Relaxed point defects in MgSnGa2N4 (Pmn21)

Each is one defect in a periodic cell, named by the atoms that it adds and removes. Nearby atoms may have rearranged, and its site needn't be the most stable one. Unless it was free, the lattice is the bulk crystal's, which may come from another functional.

One N vacancy (Ga16Mg8N31Sn8, net moment 0.8 μB), relaxed in r2SCAN:
63
Lattice="6.5926 5.7277 -5.3278 6.5926 -5.7277 -5.3278 -6.5926 -5.7277 -5.3278" pbc="T T T"
N 4.967 -3.673 -14.032
N 8.218 -3.673 -14.032
Sn 6.593 -4.723 -13.316
N 1.672 -7.702 -11.365
N 1.649 -1.996 -11.372
N 4.92 -1.978 -11.367
N 8.265 -1.978 -11.367
N 3.3 -4.713 -11.257
N 6.593 -4.688 -11.239
Ga 1.652 -9.507 -10.661
Sn 3.329 -6.696 -10.679
Ga 4.939 -3.794 -10.653
Ga 8.247 -3.794 -10.653
Mg 6.593 -1.001 -10.657
Ga 1.644 -3.798 -10.638
Sn 3.27 -0.965 -10.649
Sn 9.915 -0.965 -10.649
N -1.595 -3.778 -8.702
N 1.595 -3.778 -8.702
N 4.951 -3.736 -8.706
N 8.234 -3.736 -8.706
N 4.957 1.979 -8.729
N 8.228 1.979 -8.729
N 3.393 -6.736 -8.6
N 0 -0.977 -8.586
N 3.271 -1.035 -8.573
N 6.593 -1.022 -8.557
N 9.914 -1.035 -8.573
Sn 0 -5.03 -8.067
Ga -1.8 -7.624 -7.964
Ga 1.8 -7.624 -7.964
Mg 3.282 -4.724 -8.016
Sn 6.593 -4.749 -7.997
Ga -1.608 -1.975 -8.002
Ga 1.608 -1.975 -8.002
Ga 4.926 -1.935 -7.999
Ga 8.259 -1.935 -7.999
Mg 3.294 1 -8.025
Sn 6.593 0.973 -8.019
Mg 9.892 1 -8.025
N -1.644 -2 -6.057
N 1.644 -2 -6.057
N 0 -4.739 -5.953
N 4.92 -1.974 -6.037
N 4.943 3.732 -6.045
N -3.307 -4.715 -5.911
N 3.307 -4.715 -5.911
N 6.593 -4.683 -5.912
N 3.293 1.015 -5.929
N 6.593 1.031 -5.935
Mg 6.593 -0.976 -5.501
Ga -1.626 -3.812 -5.365
Ga 1.626 -3.812 -5.365
Mg 0 -0.995 -5.36
Sn 3.264 -0.968 -5.351
Ga 4.94 -3.78 -5.333
Ga 4.949 1.93 -5.31
Mg 6.593 4.741 -5.349
N 0 -1.001 -3.261
N 3.2 -1.008 -3.272
Ga -1.605 -1.949 -2.668
Ga 1.605 -1.949 -2.668
Mg 3.31 1.004 -2.688
